Relaxed surfaces of CoNiSi4 (I41/amd)

Miller indices refer to the conventional cell with roughly a = 5.3 Å, c = 10.7 Å. A slab's termination, or an adsorbate's site, needn't be the most stable one. Unless it was free, the lattice is the bulk crystal's, which may come from another functional.

A (112) slab (8 Co, 8 Ni and 32 Si atoms), relaxed in r2SCAN:
48
Lattice="6.5293 0 0 0 7.5439 0 0 0 24.8189" pbc="T T F"
Si 3.787 0.972 7.134
Si 0.523 2.8 7.134
Si 3.812 4.687 7.111
Si 0.547 6.629 7.111
Co 1.627 0.937 7.813
Co 4.891 2.835 7.813
Ni 1.619 4.722 7.782
Ni 4.883 6.594 7.782
Si 5.977 0.949 8.529
Si 2.713 2.823 8.529
Si 5.973 4.708 8.561
Si 2.709 6.608 8.561
Si 1.636 0.923 10.078
Si 4.901 2.849 10.078
Si 1.614 4.734 10.095
Si 4.879 6.582 10.095
Ni 5.974 0.94 10.863
Ni 2.709 2.832 10.863
Co 5.978 4.718 10.879
Co 2.713 6.598 10.879
Si 3.808 4.728 11.639
Si 0.543 6.588 11.639
Si 3.788 0.931 11.651
Si 0.524 2.841 11.651
Si 5.97 0.956 13.18
Si 2.706 2.816 13.18
Si 5.99 4.703 13.168
Si 2.725 6.613 13.168
Co 3.8 0.946 13.94
Co 0.535 2.826 13.94
Ni 3.804 4.712 13.956
Ni 0.54 6.604 13.956
Si 1.635 0.962 14.724
Si 4.899 2.81 14.724
Si 1.613 4.695 14.741
Si 4.877 6.621 14.741
Si 3.805 0.936 16.257
Si 0.54 2.836 16.257
Si 3.801 4.721 16.29
Si 0.536 6.595 16.29
Ni 1.63 0.95 17.037
Ni 4.895 2.822 17.037
Co 1.622 4.709 17.006
Co 4.887 6.607 17.006
Si 5.966 0.915 17.708
Si 2.702 2.857 17.708
Si 5.991 4.744 17.684
Si 2.726 6.572 17.684

A (110) slab (6 Co, 6 Ni and 24 Si atoms), relaxed in r2SCAN:
36
Lattice="6.5293 0 0 -2.1711 6.1577 0 0 0 23.4779" pbc="T T F"
Si 0.482 0.84 7.004
Co 2.722 1.539 7.025
Si 4.962 2.239 7.004
Si 2.64 3.885 6.984
Ni -1.628 4.618 6.998
Si 0.633 5.352 6.984
Si 3.815 0.791 8.838
Si 1.629 2.288 8.838
Si -0.551 3.832 8.863
Si 3.823 5.404 8.863
Co -0.543 1.539 8.982
Ni 1.636 4.618 8.982
Co -1.628 4.618 10.748
Si 0.538 0.756 10.8
Ni 2.722 1.539 10.761
Si 4.906 2.323 10.8
Si 2.731 3.862 10.834
Si 0.542 5.375 10.834
Si -0.534 3.862 12.644
Si 3.806 5.375 12.644
Si 3.803 0.756 12.678
Ni -0.543 1.539 12.717
Si 1.641 2.323 12.678
Co 1.636 4.618 12.73
Co 2.722 1.539 14.496
Ni -1.628 4.618 14.496
Si 0.55 0.791 14.64
Si 4.893 2.288 14.64
Si 2.714 3.832 14.615
Si 0.559 5.404 14.615
Si 3.747 0.84 16.474
Co -0.543 1.539 16.453
Si 1.697 2.239 16.474
Si -0.625 3.885 16.494
Ni 1.636 4.618 16.48
Si 3.898 5.352 16.494

A (111) slab (12 Co, 12 Ni and 48 Si atoms), relaxed in r2SCAN:
72
Lattice="7.5439 0 0 -3.772 11.3068 0 0 0 24.7141" pbc="T T F"
Si 6.584 1.023 7.195
Si 2.839 1.058 7.174
Ni 0.939 2.313 7.536
Co 4.714 2.286 7.543
Si -0.968 3.59 7.932
Si 2.851 3.579 7.982
Si -2.857 9.163 7.987
Si 0.971 9.151 8.024
Ni -0.952 10.401 8.354
Co 2.834 10.407 8.384
Si 4.721 0.363 8.736
Si -0.909 5.922 8.729
Si 0.932 0.365 8.773
Si 2.795 5.92 8.766
Co 0.933 7.206 9.195
Ni 4.723 7.172 9.164
Si -0.944 8.47 9.644
Si 2.828 8.456 9.623
Si 0.961 2.874 9.725
Si 4.696 2.885 9.694
Ni -0.942 4.095 10.237
Co 2.825 4.094 10.256
Si 0.957 5.378 10.577
Si 4.697 5.363 10.599
Si -0.962 10.98 10.584
Si 2.847 10.991 10.563
Ni 4.712 0.945 10.994
Co 0.944 0.952 11.003
Si 0.92 7.836 11.385
Si 4.735 7.817 11.422
Si 2.816 2.193 11.474
Si 6.611 2.184 11.493
Co -0.947 9.076 11.882
Ni 2.832 9.06 11.88
Si -2.817 10.348 12.294
Si 0.931 10.329 12.305
Si -0.955 4.725 12.421
Si 2.841 4.743 12.409
Ni 0.94 6.013 12.834
Co 4.719 5.997 12.832
Si 0.932 1.582 13.221
Si 4.728 1.573 13.24
Si 2.852 7.237 13.329
Si -0.963 7.256 13.292
Ni 2.832 2.821 13.72
Co 6.6 2.814 13.711
Si 4.734 4.092 14.13
Si -0.925 9.71 14.115
Si 2.815 9.695 14.137
Si 0.925 4.082 14.151
Ni -2.83 10.978 14.477
Co 0.947 10.978 14.458
Si 2.848 0.881 15.02
Si 6.583 0.892 14.989
Si 0.944 6.616 15.092
Si 4.716 6.603 15.07
Co 2.839 7.866 15.519
Ni -0.951 7.901 15.55
Si -0.932 3.401 15.941
Si 0.977 9.153 15.948
Si 2.823 3.403 15.978
Si -2.862 9.151 15.985
Co 0.938 4.666 16.331
Ni 4.724 4.672 16.36
Si 4.693 0.187 16.732
Si -0.915 5.91 16.727
Si 2.801 5.922 16.69
Si 0.968 0.176 16.782
Co 2.83 1.479 17.171
Ni 6.605 1.453 17.178
Si 0.96 2.742 17.52
Si 4.705 2.708 17.54

A (102) slab (12 Co, 12 Ni and 48 Si atoms), relaxed in r2SCAN:
72
Lattice="5.3344 0 0 0 15.081 0 0 0 23.4736" pbc="T T F"
Ni 1.334 0.921 7.01
Si 2.754 2.834 6.99
Si 5.248 2.834 6.99
Co 1.334 4.698 7.028
Si 2.708 6.608 6.995
Si 5.294 6.608 6.995
Co 1.334 8.524 7.013
Si 2.771 10.374 7
Si 5.23 10.374 7
Ni 1.334 12.275 6.992
Si 2.787 14.141 7
Si 5.215 14.141 7
Si 0.007 8.514 8.827
Si 2.66 8.514 8.827
Si 2.686 12.255 8.85
Si 5.315 12.255 8.85
Si 2.67 0.925 8.877
Si 5.332 0.925 8.877
Si 0.026 4.717 8.852
Si 2.641 4.717 8.852
Ni 4.001 2.83 8.98
Ni 4.001 6.608 8.968
Co 4.001 10.376 8.986
Co 4.001 14.137 8.988
Ni 1.334 12.25 10.749
Co 1.334 0.946 10.751
Si 0.023 2.833 10.814
Si 2.644 2.833 10.814
Co 1.334 4.717 10.757
Si 0 6.582 10.826
Si 2.668 6.582 10.826
Ni 1.334 8.479 10.752
Si 2.687 10.362 10.82
Si 5.315 10.362 10.82
Si 0.004 14.154 10.805
Si 2.664 14.154 10.805
Si 0 4.725 12.647
Si 2.667 4.725 12.647
Si 0.019 0.946 12.654
Si 2.648 0.946 12.654
Ni 4.001 2.829 12.721
Co 4.001 6.59 12.717
Si 2.69 8.474 12.659
Si 5.311 8.474 12.659
Co 4.001 10.361 12.723
Si 2.671 12.234 12.669
Si 5.331 12.234 12.669
Ni 4.001 14.139 12.724
Co 1.334 0.932 14.488
Ni 1.334 4.699 14.506
Ni 1.334 8.478 14.493
Co 1.334 12.251 14.486
Si 2.675 2.794 14.647
Si 5.327 2.794 14.647
Si 2.693 6.59 14.622
Si 5.308 6.59 14.622
Si 0.003 10.382 14.597
Si 2.664 10.382 14.597
Si 0.019 14.134 14.624
Si 2.648 14.134 14.624
Co 4.001 6.609 16.445
Si 0.104 0.934 16.474
Si 2.563 0.934 16.474
Co 4.001 2.784 16.461
Si 0.041 4.699 16.478
Si 2.627 4.699 16.478
Si 0.087 8.474 16.484
Si 2.58 8.474 16.484
Ni 4.001 10.386 16.464
Si 0.12 12.247 16.474
Si 2.547 12.247 16.474
Ni 4.001 14.113 16.482
